Relaxed structures: P3221 SiO2(10-10) on R-3m Ge4As2Te7(0001)

4 cells of SiO2(10-10) on 7 of Ge4As2Te7(0001), with [2-42-3] along [41-50]; the film is strained by +1.8% and −2.6% in the plane and +0.1% along its normal. The learned potential PET-MAD placed the film on the substrate, for up to three pairs of terminations. DFT then relaxed up to 6 Å on each side of the interface, with the rest of the substrate held and the rest of the film rigid, and the same atoms of each slab alone.

The interface (14 As, 28 Ge, 120 O, 60 Si and 49 Te atoms), relaxed in r2SCAN+rVV10:
271
Lattice="-2.0711 10.762 0 -8.2846 -7.1746 0 0 0 57.6" pbc="T T F"
Te -8.283 -7.174 6.998
Te -6.212 -3.586 6.998
Te -8.283 0.001 6.998
Te -4.141 0.001 6.998
Te -6.212 3.588 6.998
Te -2.07 3.588 6.998
Te -4.141 7.176 6.998
As -8.284 -4.783 8.534
As -6.213 -1.195 8.534
As -2.07 -1.195 8.534
As -8.284 2.392 8.534
As -4.141 2.392 8.534
As -6.213 5.979 8.534
As -2.07 5.979 8.534
Te -8.28 -2.39 10.37
Te -4.138 -2.39 10.37
Te -6.209 1.198 10.37
Te -2.067 1.198 10.37
Te -8.28 4.785 10.37
Te -4.138 4.785 10.37
Te -2.067 8.372 10.37
Ge -6.213 -3.587 12.035
Ge -8.285 0 12.035
Ge -4.142 0 12.035
Ge 0 0 12.035
Ge -6.213 3.587 12.035
Ge -2.071 3.587 12.035
Ge -4.142 7.175 12.035
Te -8.285 -4.783 13.831
Te -6.213 -1.196 13.831
Te -2.071 -1.196 13.831
Te -8.285 2.392 13.831
Te -4.142 2.392 13.831
Te -6.213 5.979 13.831
Te -2.071 5.979 13.831
Ge -8.285 -2.392 15.543
Ge -4.142 -2.392 15.543
Ge -6.213 1.196 15.543
Ge -2.071 1.196 15.543
Ge -8.285 4.783 15.543
Ge -4.142 4.783 15.543
Ge -2.071 8.37 15.543
Te -6.213 -3.587 17.304
Te -8.285 0 17.304
Te -4.142 0 17.304
Te 0 0 17.304
Te -6.213 3.587 17.304
Te -2.071 3.587 17.304
Te -4.142 7.175 17.304
Ge -8.285 -4.783 19.064
Ge -6.213 -1.196 19.064
Ge -2.071 -1.196 19.064
Ge -8.285 2.392 19.064
Ge -4.142 2.392 19.064
Ge -6.213 5.979 19.064
Ge -2.071 5.979 19.064
Te -8.285 -2.392 20.777
Te -4.142 -2.392 20.777
Te -6.213 1.196 20.777
Te -2.071 1.196 20.777
Te -8.285 4.783 20.777
Te -4.142 4.783 20.777
Te -2.071 8.37 20.777
Ge -6.213 -3.587 22.573
Ge -8.285 0 22.573
Ge -4.142 0 22.573
Ge 0 0 22.573
Ge -6.213 3.587 22.573
Ge -2.071 3.587 22.573
Ge -4.142 7.175 22.573
Te -8.259 -4.793 24.147
Te -6.242 -1.271 24.146
Te -8.275 2.432 24.194
Te -2.124 -1.084 24.337
Te -4.063 2.331 24.263
Te -2.06 6.01 24.263
Te -6.166 6.043 24.353
As -6.428 1.369 25.814
As -8.459 -2.144 25.959
As -2.463 1.001 26.084
As -4.156 4.87 26.197
As -2.103 8.409 26.293
As -4.194 -2.775 26.39
As -8.214 4.539 26.64
Te -8.23 0.109 27.379
Te -6.03 3.343 27.675
Te -4.09 7.065 27.744
Te -4.276 0.1 27.887
Te -2.087 4.116 27.879
Te -6.148 -3.844 28.047
Te -10.088 3.276 28.164
O -6.432 -0.723 29.395
O -5.059 4.363 29.45
O -3.395 8.823 29.364
O -7.879 -5.01 29.457
O -3.845 -2.424 30.036
O -2.213 1.945 30.014
O -9.042 -0.731 30.14
Si -3.366 0.867 30.266
Si -8.577 2.722 30.269
O -7.566 3.96 30.251
Si -1.752 5.211 30.316
Si -4.967 -3.516 30.353
Si -7.489 -0.24 30.455
O -7.724 1.391 30.456
Si -0.714 2.416 30.542
Si -2.371 -1.89 30.556
Si -6.059 4.469 30.679
O -2.711 -0.376 31.045
O -0.972 3.975 30.967
O -4.616 1.426 31.124
O -6.321 6.016 31.084
O -6.225 -3.066 31.23
O -3.02 5.668 31.21
O -9.73 2.882 31.377
O -4.026 8.041 31.88
O -7.161 -0.718 31.99
O -0.448 1.677 31.96
O -5.607 3.694 32.025
Si -3.261 6.737 32.431
Si -7.911 -6.754 32.52
Si -6.408 -2.059 32.485
Si -4.831 2.348 32.453
O -4.922 -1.743 33.04
O -3.364 2.692 33.036
O -1.82 7.15 33.038
O -8.538 4.482 33.057
O -7.267 -2.84 33.602
O -5.721 1.607 33.583
O -4.173 6.07 33.589
O -0.514 -0.266 33.666
O -3.12 -0.255 34.208
O -8.297 1.525 34.198
O -1.565 4.216 34.202
O -6.749 6.022 34.217
Si -4.164 -1.456 34.434
Si -9.352 0.325 34.423
Si -2.616 3.02 34.428
Si -7.788 4.818 34.439
Si -8.382 -2.514 34.718
Si -1.651 0.177 34.718
Si -6.829 1.971 34.718
Si -5.275 6.455 34.718
O -3.298 -2.717 34.949
O -8.476 -0.924 34.949
O -1.744 1.767 34.949
O -6.922 3.561 34.949
O -6.849 -5.558 35.524
O -5.295 -1.073 35.524
O -3.742 3.411 35.524
O -2.189 7.895 35.524
O -7.973 -3.22 36.108
O -1.242 -0.53 36.108
O -6.419 1.264 36.108
O -4.866 5.748 36.108
Si -7.139 -4.479 36.686
Si -5.585 0.005 36.686
Si -4.032 4.489 36.686
Si -2.479 8.973 36.686
O -5.707 -4 37.264
O -4.153 0.484 37.264
O -9.331 2.278 37.264
O -2.6 4.968 37.264
O -8.031 -5.147 37.851
O -6.478 -0.663 37.851
O -4.925 3.821 37.851
O -3.371 8.305 37.851
O -3.892 -2.509 38.422
O -9.07 -0.715 38.422
O -2.339 1.975 38.422
O -7.517 3.769 38.422
Si -4.947 -3.703 38.653
Si -3.393 0.782 38.653
Si -8.571 2.575 38.653
Si -1.84 5.266 38.653
Si -2.428 -2.065 38.943
Si -7.606 -0.272 38.943
Si -0.874 2.419 38.943
Si -6.052 4.213 38.943
O -2.521 -0.475 39.174
O -7.699 1.319 39.174
O -0.968 4.009 39.174
O -6.146 5.803 39.174
O -6.072 -3.316 39.748
O -4.519 1.169 39.748
O -9.697 2.962 39.748
O -2.965 5.653 39.748
O -7.196 -0.978 40.332
O -0.465 1.712 40.332
O -5.643 3.506 40.332
O -4.089 7.99 40.332
Si -7.916 -6.721 40.911
Si -6.362 -2.237 40.911
Si -4.809 2.247 40.911
Si -3.255 6.731 40.911
O -4.93 -1.758 41.488
O -3.376 2.726 41.488
O -8.554 4.519 41.488
O -1.823 7.21 41.488
O -7.255 -2.905 42.076
O -0.524 -0.215 42.076
O -5.701 1.579 42.076
O -4.148 6.063 42.076
O -3.116 -0.267 42.646
O -8.293 1.527 42.646
O -1.562 4.217 42.646
O -6.74 6.011 42.646
Si -4.17 -1.46 42.878
Si -9.348 0.333 42.878
Si -2.617 3.024 42.878
Si -7.795 4.817 42.878
Si -8.382 -2.514 43.168
Si -1.651 0.177 43.168
Si -6.829 1.971 43.168
Si -5.275 6.455 43.168
O -3.298 -2.717 43.398
O -8.476 -0.924 43.398
O -1.744 1.767 43.398
O -6.922 3.561 43.398
O -6.849 -5.558 43.973
O -5.295 -1.073 43.973
O -3.742 3.411 43.973
O -2.189 7.895 43.973
O -7.982 -3.224 44.558
O -1.251 -0.534 44.558
O -6.429 1.26 44.558
O -4.876 5.744 44.558
Si -7.156 -4.486 45.135
Si -5.602 -0.002 45.135
Si -4.049 4.482 45.135
Si -2.496 8.966 45.135
O -5.743 -4.003 45.751
O -4.19 0.481 45.751
O -9.367 2.274 45.751
O -2.636 4.965 45.751
O -8.054 -5.165 46.292
O -6.5 -0.681 46.292
O -4.947 3.803 46.292
O -3.394 8.288 46.292
O -3.92 -2.493 46.85
O -9.098 -0.699 46.85
O -2.367 1.992 46.85
O -7.545 3.785 46.85
Si -4.951 -3.701 47.116
Si -3.398 0.783 47.116
Si -8.575 2.577 47.116
Si -1.844 5.267 47.116
Si -2.453 -2.07 47.373
Si -7.631 -0.276 47.373
Si -0.9 2.414 47.373
Si -6.078 4.208 47.373
O -2.523 -0.479 47.615
O -7.701 1.314 47.615
O -0.969 4.005 47.615
O -6.147 5.798 47.615
O -6.024 -3.26 48.257
O -4.471 1.224 48.257
O -9.649 3.018 48.257
O -2.917 5.708 48.257
O -7.259 -1.023 48.758
O -0.528 1.668 48.758
O -5.706 3.461 48.758
O -4.152 7.945 48.758
Si -7.732 -6.548 49.335
Si -6.178 -2.063 49.335
Si -4.625 2.421 49.335
Si -3.072 6.905 49.335
O -5.398 -1.891 50.611
O -3.845 2.593 50.611
O -9.023 4.387 50.611
O -2.291 7.077 50.611

The strained slab of P3221 SiO2(10-10) alone (120 O and 60 Si atoms), relaxed in r2SCAN+rVV10:
180
Lattice="-2.0711 10.762 0 -8.2846 -7.1746 0 0 0 35.84" pbc="T T F"
O -7.123 -1.571 7.193
O -3.044 8.63 7.499
O -2.082 0.946 7.664
O -7.589 -5.415 7.804
O -3.713 -2.799 7.885
O -6.904 3.098 7.931
O -4.088 4.302 7.889
O -1.477 5.828 8.017
Si -0.796 1.913 8.113
Si -8.123 -0.97 8.183
O -8.188 0.758 8.271
O -1.595 3.296 8.366
Si -8.185 2.289 8.474
Si -5.599 4.049 8.499
Si -2.479 4.629 8.461
Si -4.206 8.382 8.454
Si -4.707 -3.771 8.592
O -6.39 5.467 8.617
Si -2.583 0.433 9.103
O -2.571 -1.104 9.442
O -5.906 -3.381 9.516
O -9.281 2.88 9.467
O -4.018 1.041 9.573
O -4.097 7.205 9.611
O -7.559 -1.245 9.788
O -0.989 1.099 9.78
O -5.449 3.325 9.93
O -2.786 4.97 10.008
Si -7.962 -6.869 10.532
Si -6.51 -2.214 10.521
Si -4.665 2.097 10.636
Si -3.185 6.387 10.638
O -5.115 -1.64 11.178
O -8.738 4.641 11.173
O -1.888 7.2 11.174
O -3.325 2.673 11.259
O -7.318 -2.94 11.737
O -5.731 1.544 11.732
O -0.528 -0.302 11.778
O -4.145 6.004 11.868
O -3.147 -0.282 12.321
O -8.32 1.512 12.314
O -6.765 5.986 12.295
O -1.606 4.245 12.403
Si -4.237 -1.469 12.534
Si -7.856 4.819 12.541
Si -9.391 0.317 12.553
Si -2.619 3.038 12.623
Si -8.413 -2.52 12.858
Si -1.682 0.17 12.858
Si -6.86 1.964 12.858
Si -5.306 6.448 12.858
O -3.329 -2.724 13.089
O -8.507 -0.93 13.089
O -1.775 1.76 13.089
O -6.953 3.554 13.089
O -6.88 -5.564 13.663
O -5.326 -1.08 13.663
O -3.773 3.404 13.663
O -2.22 7.888 13.663
O -8.004 -3.227 14.247
O -1.272 -0.537 14.247
O -6.45 1.257 14.247
O -4.897 5.741 14.247
Si -7.17 -4.486 14.826
Si -5.616 -0.002 14.826
Si -4.063 4.482 14.826
Si -2.51 8.966 14.826
O -5.737 -4.007 15.403
O -4.184 0.477 15.403
O -9.362 2.271 15.403
O -2.631 4.961 15.403
O -8.062 -5.154 15.99
O -6.509 -0.67 15.99
O -4.956 3.814 15.99
O -3.402 8.298 15.99
O -3.923 -2.516 16.561
O -9.101 -0.722 16.561
O -2.37 1.968 16.561
O -7.548 3.762 16.561
Si -4.978 -3.709 16.793
Si -3.424 0.775 16.793
Si -8.602 2.568 16.793
Si -1.871 5.259 16.793
Si -2.459 -2.072 17.082
Si -7.636 -0.278 17.082
Si -0.905 2.412 17.082
Si -6.083 4.206 17.082
O -2.552 -0.482 17.313
O -7.73 1.312 17.313
O -0.999 4.002 17.313
O -6.176 5.796 17.313
O -6.103 -3.322 17.887
O -4.55 1.162 17.887
O -9.727 2.955 17.887
O -2.996 5.646 17.887
O -7.227 -0.985 18.472
O -0.496 1.705 18.472
O -5.674 3.499 18.472
O -4.12 7.983 18.472
Si -7.946 -6.728 19.05
Si -6.393 -2.244 19.05
Si -4.84 2.24 19.05
Si -3.286 6.724 19.05
O -4.961 -1.765 19.627
O -3.407 2.719 19.627
O -8.585 4.513 19.627
O -1.854 7.203 19.627
O -7.286 -2.912 20.215
O -0.554 -0.221 20.215
O -5.732 1.572 20.215
O -4.179 6.056 20.215
O -3.147 -0.274 20.785
O -8.324 1.52 20.785
O -1.593 4.21 20.785
O -6.771 6.004 20.785
Si -4.201 -1.467 21.017
Si -9.379 0.326 21.017
Si -2.648 3.017 21.017
Si -7.826 4.81 21.017
Si -8.413 -2.52 21.307
Si -1.682 0.17 21.307
Si -6.86 1.964 21.307
Si -5.306 6.448 21.307
O -3.329 -2.724 21.538
O -8.507 -0.93 21.538
O -1.775 1.76 21.538
O -6.953 3.554 21.538
O -6.88 -5.564 22.112
O -5.326 -1.08 22.112
O -3.773 3.404 22.112
O -2.22 7.888 22.112
O -8.013 -3.231 22.697
O -1.282 -0.541 22.697
O -6.46 1.253 22.697
O -4.907 5.737 22.697
Si -7.187 -4.493 23.274
Si -5.633 -0.009 23.274
Si -4.08 4.475 23.274
Si -2.527 8.959 23.274
O -5.774 -4.01 23.89
O -4.221 0.474 23.89
O -9.398 2.267 23.89
O -2.667 4.958 23.89
O -8.085 -5.172 24.431
O -6.531 -0.688 24.431
O -4.978 3.797 24.431
O -3.425 8.281 24.431
O -3.951 -2.499 24.989
O -9.129 -0.706 24.989
O -2.398 1.985 24.989
O -7.576 3.778 24.989
Si -4.982 -3.708 25.256
Si -3.429 0.776 25.256
Si -8.606 2.57 25.256
Si -1.875 5.26 25.256
Si -2.484 -2.077 25.513
Si -7.662 -0.283 25.513
Si -0.931 2.407 25.513
Si -6.109 4.201 25.513
O -2.554 -0.486 25.754
O -7.731 1.307 25.754
O -1 3.998 25.754
O -6.178 5.791 25.754
O -6.055 -3.267 26.396
O -4.502 1.217 26.396
O -9.679 3.011 26.396
O -2.948 5.701 26.396
O -7.29 -1.03 26.897
O -0.559 1.661 26.897
O -5.737 3.454 26.897
O -4.183 7.939 26.897
Si -7.763 -6.554 27.474
Si -6.209 -2.07 27.474
Si -4.656 2.414 27.474
Si -3.103 6.898 27.474
O -5.429 -1.898 28.751
O -3.876 2.586 28.751
O -9.054 4.38 28.751
O -2.322 7.07 28.751

The interface (14 As, 28 Ge, 120 O, 60 Si and 49 Te atoms), relaxed in r2SCAN+rVV10:
271
Lattice="-2.0711 10.762 0 -8.2846 -7.1746 0 0 0 56" pbc="T T F"
Te -8.283 -7.174 6.632
Te -6.212 -3.586 6.632
Te -8.283 0.001 6.632
Te -4.141 0.001 6.632
Te -6.212 3.588 6.632
Te -2.07 3.588 6.632
Te -4.141 7.176 6.632
As -8.284 -4.783 8.168
As -6.213 -1.195 8.168
As -2.07 -1.195 8.168
As -8.284 2.392 8.168
As -4.141 2.392 8.168
As -6.213 5.979 8.168
As -2.07 5.979 8.168
Te -8.28 -2.39 10.004
Te -4.138 -2.39 10.004
Te -6.209 1.198 10.004
Te -2.067 1.198 10.004
Te -8.28 4.785 10.004
Te -4.138 4.785 10.004
Te -2.067 8.372 10.004
Ge -6.213 -3.587 11.669
Ge -8.285 0 11.669
Ge -4.142 0 11.669
Ge 0 0 11.669
Ge -6.213 3.587 11.669
Ge -2.071 3.587 11.669
Ge -4.142 7.175 11.669
Te -8.285 -4.783 13.464
Te -6.213 -1.196 13.464
Te -2.071 -1.196 13.464
Te -8.285 2.392 13.464
Te -4.142 2.392 13.464
Te -6.213 5.979 13.464
Te -2.071 5.979 13.464
Ge -8.285 -2.392 15.177
Ge -4.142 -2.392 15.177
Ge -6.213 1.196 15.177
Ge -2.071 1.196 15.177
Ge -8.285 4.783 15.177
Ge -4.142 4.783 15.177
Ge -2.071 8.37 15.177
Te -6.213 -3.587 16.938
Te -8.285 0 16.938
Te -4.142 0 16.938
Te 0 0 16.938
Te -6.213 3.587 16.938
Te -2.071 3.587 16.938
Te -4.142 7.175 16.938
Ge -8.285 -4.783 18.698
Ge -6.213 -1.196 18.698
Ge -2.071 -1.196 18.698
Ge -8.285 2.392 18.698
Ge -4.142 2.392 18.698
Ge -6.213 5.979 18.698
Ge -2.071 5.979 18.698
Te -8.285 -2.392 20.411
Te -4.142 -2.392 20.411
Te -6.213 1.196 20.411
Te -2.071 1.196 20.411
Te -8.285 4.783 20.411
Te -4.142 4.783 20.411
Te -2.071 8.37 20.411
Ge -6.213 -3.587 22.207
Ge -8.285 0 22.207
Ge -4.142 0 22.207
Ge 0 0 22.207
Ge -6.213 3.587 22.207
Ge -2.071 3.587 22.207
Ge -4.142 7.175 22.207
Te -8.363 2.448 23.826
Te -2.076 6.025 23.786
Te -8.259 -4.808 23.902
Te -6.215 -1.212 23.893
Te -2.044 -1.212 23.88
Te -6.164 5.977 23.94
Te -4.159 2.449 23.956
As -4.427 4.629 25.543
As -8.119 -2.721 25.723
As -6.323 0.802 25.679
As -2.127 8.537 25.84
As -1.949 1.128 25.859
As -8.256 4.751 25.86
As -4.082 -2.291 26.027
Te -8.268 -0.223 27.253
Te -1.872 3.409 27.297
Te -6.202 3.561 27.343
Te -10.265 3.657 27.346
Te -6.158 -3.594 27.383
Te -4.281 0.094 27.353
Te -4.107 7.508 27.582
O -2.57 -0.118 28.788
O -8.192 2.483 28.906
O -6.612 6.495 28.996
Si -2.23 -1.471 29.516
Si -7.767 1.094 29.473
Si -6.048 5.128 29.505
O -1.486 5.166 29.677
Si -1.035 3.693 29.77
O -6.211 0.913 29.936
O -7.744 -3.829 30.036
O -4.507 5.182 30.012
O -2.833 9.408 30.174
O -3.321 -2.071 30.539
O -8.65 0.299 30.546
O -1.879 2.592 30.615
O -6.909 4.286 30.583
O -5.93 -2.198 31.121
O -4.426 2.369 31.22
O -9.509 4.06 31.216
O -2.884 6.905 31.313
Si -6.954 -3.413 31.396
Si -5.458 1.142 31.358
Si -3.855 5.633 31.436
Si -2.274 10.062 31.548
Si -4.469 -1.722 31.633
Si -8.05 4.559 31.698
O -4.577 -0.126 31.814
Si -9.692 0.205 31.77
Si -2.986 2.844 31.775
O -6.076 -4.625 31.979
O -3.071 4.409 32.13
O -1.476 -0.17 32.386
O -9.819 1.713 32.364
O -5.098 6.032 32.408
O -8.106 -3.039 32.469
O -6.597 1.467 32.461
O -4.061 -2.397 33.043
O -9.154 -0.689 32.984
O -2.55 2.096 33.13
O -7.627 3.838 33.068
Si -8.395 -1.948 33.623
Si -1.71 0.819 33.639
Si -6.849 2.546 33.635
Si -5.331 7.074 33.618
O -6.965 -1.472 34.203
O -0.252 1.24 34.201
O -5.409 3.005 34.203
O -3.886 7.515 34.206
O -2.577 0.101 34.79
O -7.755 1.895 34.79
O -1.024 4.585 34.79
O -6.202 6.379 34.79
O -6.723 -4.435 35.361
O -5.169 0.049 35.361
O -3.616 4.533 35.361
O -2.063 9.017 35.361
Si -7.777 -5.629 35.593
Si -6.224 -1.145 35.593
Si -4.671 3.34 35.593
Si -3.117 7.824 35.593
Si -5.258 -3.991 35.882
Si -3.705 0.493 35.882
Si -8.883 2.286 35.882
Si -2.151 4.977 35.882
O -5.351 -2.401 36.113
O -3.798 2.083 36.113
O -8.976 3.876 36.113
O -2.245 6.567 36.113
O -7.349 -0.758 36.687
O -0.618 1.933 36.687
O -5.796 3.727 36.687
O -4.242 8.211 36.687
O -3.295 -0.214 37.272
O -8.473 1.58 37.272
O -1.742 4.27 37.272
O -6.92 6.064 37.272
Si -2.461 -1.473 37.85
Si -7.639 0.321 37.85
Si -0.908 3.011 37.85
Si -6.086 4.805 37.85
O -7.76 -3.685 38.427
O -6.207 0.8 38.427
O -4.654 5.284 38.427
O -3.1 9.768 38.427
O -3.354 -2.141 39.015
O -8.532 -0.347 39.015
O -1.801 2.343 39.015
O -6.979 4.137 39.015
O -5.946 -2.193 39.585
O -4.393 2.291 39.585
O -9.57 4.085 39.585
O -2.839 6.775 39.585
Si -7.001 -3.387 39.817
Si -5.447 1.097 39.817
Si -3.894 5.582 39.817
Si -2.34 10.066 39.817
Si -4.481 -1.749 40.107
Si -9.659 0.044 40.107
Si -2.928 2.735 40.107
Si -8.106 4.529 40.107
O -6.128 -4.644 40.338
O -4.575 -0.159 40.338
O -9.753 1.634 40.338
O -3.021 4.325 40.338
O -8.126 -3 40.912
O -1.395 -0.309 40.912
O -6.572 1.484 40.912
O -5.019 5.969 40.912
O -4.072 -2.456 41.496
O -9.25 -0.662 41.496
O -2.519 2.028 41.496
O -7.696 3.822 41.496
Si -8.416 -1.921 42.075
Si -1.685 0.769 42.075
Si -6.863 2.563 42.075
Si -5.309 7.047 42.075
O -6.983 -1.442 42.652
O -0.252 1.248 42.652
O -5.43 3.042 42.652
O -3.877 7.526 42.652
O -2.577 0.101 43.239
O -7.755 1.895 43.239
O -1.024 4.585 43.239
O -6.202 6.379 43.239
O -6.723 -4.435 43.81
O -5.169 0.049 43.81
O -3.616 4.533 43.81
O -2.063 9.017 43.81
Si -7.777 -5.629 44.042
Si -6.224 -1.145 44.042
Si -4.671 3.34 44.042
Si -3.117 7.824 44.042
Si -5.251 -3.991 44.331
Si -3.698 0.494 44.331
Si -8.875 2.287 44.331
Si -2.144 4.978 44.331
O -5.354 -2.4 44.578
O -3.8 2.085 44.578
O -8.978 3.878 44.578
O -2.247 6.569 44.578
O -7.385 -0.779 45.119
O -0.654 1.912 45.119
O -5.832 3.705 45.119
O -4.278 8.19 45.119
O -3.224 -0.199 45.706
O -8.402 1.595 45.706
O -1.671 4.285 45.706
O -6.848 6.079 45.706
Si -2.461 -1.491 46.296
Si -7.639 0.303 46.296
Si -0.907 2.993 46.296
Si -6.085 4.787 46.296
O -7.769 -3.953 46.985
O -6.215 0.531 46.985
O -4.662 5.015 46.985
O -3.109 9.499 46.985
O -3.488 -2.082 47.422
O -8.666 -0.288 47.422
O -1.934 2.402 47.422
O -7.112 4.196 47.422
O -5.715 -3.185 48.221
O -4.162 1.3 48.221
O -9.34 3.093 48.221
O -2.608 5.784 48.221
Si -4.748 -1.984 48.343
Si -3.195 2.5 48.343
Si -8.373 4.294 48.343
Si -1.641 6.985 48.343
Si -7.284 -3.654 48.552
Si -5.731 0.83 48.552
Si -4.178 5.314 48.552
Si -2.624 9.798 48.552
O -6.826 -5.203 49.097
O -5.273 -0.719 49.097
O -3.72 3.765 49.097
O -2.166 8.249 49.097
O -8.22 -2.763 49.374
O -1.488 -0.072 49.374
O -6.666 1.721 49.374
O -5.113 6.205 49.374

The strained slab of P3221 SiO2(10-10) alone (120 O and 60 Si atoms), relaxed in r2SCAN+rVV10:
180
Lattice="-2.0711 10.762 0 -8.2846 -7.1746 0 0 0 34.56" pbc="T T F"
O -3.198 -0.309 6.999
O -8.374 1.477 6.992
O -1.75 4.691 7.537
O -6.928 6.48 7.531
Si -2.552 -1.113 8.097
Si -7.729 0.678 8.094
Si -1.05 3.58 8.284
Si -6.228 5.372 8.282
O -7.765 -3.728 8.588
O -6.195 0.748 8.574
O -4.658 5.24 8.588
O -3.088 9.716 8.575
O -1.818 2.44 9.141
O -6.996 4.232 9.141
O -3.32 -2.052 9.168
O -8.498 -0.258 9.168
O -5.946 -2.171 9.759
O -4.419 2.309 9.756
O -9.596 4.102 9.756
O -2.84 6.797 9.76
Si -6.976 -3.384 9.959
Si -5.448 1.091 9.962
Si -3.87 5.585 9.959
Si -2.341 10.059 9.962
Si -4.48 -1.73 10.253
Si -9.657 0.064 10.253
Si -2.959 2.752 10.263
Si -8.136 4.545 10.263
O -6.125 -4.629 10.535
O -4.552 -0.138 10.504
O -9.73 1.655 10.504
O -3.019 4.339 10.536
O -8.138 -2.987 11.032
O -1.412 -0.317 11.048
O -6.59 1.476 11.048
O -5.031 5.981 11.032
O -4.068 -2.449 11.635
O -9.245 -0.656 11.635
O -2.518 2.024 11.628
O -7.696 3.818 11.628
Si -8.421 -1.919 12.211
Si -1.69 0.766 12.212
Si -6.867 2.56 12.212
Si -5.314 7.05 12.211
O -6.987 -1.446 12.793
O -0.258 1.248 12.791
O -5.436 3.041 12.792
O -3.881 7.523 12.793
O -2.587 0.113 13.38
O -7.765 1.907 13.38
O -1.034 4.597 13.38
O -6.212 6.391 13.38
O -6.733 -4.423 13.951
O -5.179 0.061 13.951
O -3.626 4.545 13.951
O -2.073 9.029 13.951
Si -7.787 -5.617 14.182
Si -6.234 -1.133 14.182
Si -4.681 3.352 14.182
Si -3.127 7.836 14.182
Si -5.268 -3.979 14.472
Si -3.715 0.505 14.472
Si -8.893 2.299 14.472
Si -2.161 4.989 14.472
O -5.362 -2.389 14.703
O -3.808 2.095 14.703
O -8.986 3.889 14.703
O -2.255 6.579 14.703
O -7.359 -0.746 15.277
O -0.628 1.945 15.277
O -5.806 3.739 15.277
O -4.252 8.223 15.277
O -3.305 -0.202 15.862
O -8.483 1.592 15.862
O -1.752 4.282 15.862
O -6.93 6.076 15.862
Si -2.471 -1.461 16.44
Si -7.649 0.333 16.44
Si -0.918 3.023 16.44
Si -6.096 4.817 16.44
O -7.77 -3.672 17.017
O -6.217 0.812 17.017
O -4.663 5.296 17.017
O -3.11 9.78 17.017
O -3.364 -2.129 17.605
O -8.542 -0.335 17.605
O -1.811 2.356 17.605
O -6.988 4.149 17.605
O -5.956 -2.181 18.175
O -4.403 2.303 18.175
O -9.581 4.097 18.175
O -2.849 6.787 18.175
Si -7.011 -3.375 18.407
Si -5.457 1.11 18.407
Si -3.904 5.594 18.407
Si -2.35 10.078 18.407
Si -4.491 -1.737 18.697
Si -9.669 0.057 18.697
Si -2.938 2.747 18.697
Si -8.116 4.541 18.697
O -6.138 -4.631 18.928
O -4.585 -0.147 18.928
O -9.763 1.647 18.928
O -3.031 4.337 18.928
O -8.136 -2.988 19.502
O -1.405 -0.297 19.502
O -6.582 1.497 19.502
O -5.029 5.981 19.502
O -4.082 -2.444 20.086
O -9.26 -0.65 20.086
O -2.529 2.04 20.086
O -7.706 3.834 20.086
Si -8.426 -1.909 20.665
Si -1.695 0.781 20.665
Si -6.873 2.575 20.665
Si -5.319 7.059 20.665
O -6.993 -1.43 21.242
O -0.262 1.26 21.242
O -5.44 3.054 21.242
O -3.887 7.538 21.242
O -2.587 0.113 21.829
O -7.765 1.907 21.829
O -1.034 4.597 21.829
O -6.212 6.391 21.829
O -6.733 -4.423 22.4
O -5.179 0.061 22.4
O -3.626 4.545 22.4
O -2.073 9.029 22.4
Si -7.787 -5.617 22.632
Si -6.234 -1.133 22.632
Si -4.681 3.352 22.632
Si -3.127 7.836 22.632
Si -5.261 -3.978 22.921
Si -3.708 0.506 22.921
Si -8.885 2.299 22.921
Si -2.154 4.99 22.921
O -5.364 -2.387 23.168
O -3.81 2.097 23.168
O -8.988 3.89 23.168
O -2.257 6.581 23.168
O -7.395 -0.766 23.709
O -0.664 1.924 23.709
O -5.842 3.718 23.709
O -4.288 8.202 23.709
O -3.234 -0.187 24.296
O -8.412 1.607 24.296
O -1.681 4.298 24.296
O -6.858 6.091 24.296
Si -2.471 -1.479 24.886
Si -7.649 0.315 24.886
Si -0.917 3.005 24.886
Si -6.095 4.799 24.886
O -7.779 -3.941 25.575
O -6.225 0.543 25.575
O -4.672 5.027 25.575
O -3.119 9.511 25.575
O -3.498 -2.07 26.012
O -8.676 -0.276 26.012
O -1.944 2.414 26.012
O -7.122 4.208 26.012
O -5.725 -3.172 26.811
O -4.172 1.312 26.811
O -9.35 3.105 26.811
O -2.619 5.796 26.811
Si -4.758 -1.971 26.933
Si -3.205 2.513 26.933
Si -8.383 4.306 26.933
Si -1.651 6.997 26.933
Si -7.294 -3.642 27.142
Si -5.741 0.842 27.142
Si -4.188 5.326 27.142
Si -2.634 9.81 27.142
O -6.836 -5.191 27.687
O -5.283 -0.707 27.687
O -3.73 3.778 27.687
O -2.176 8.262 27.687
O -8.23 -2.751 27.964
O -1.498 -0.06 27.964
O -6.676 1.733 27.964
O -5.123 6.218 27.964
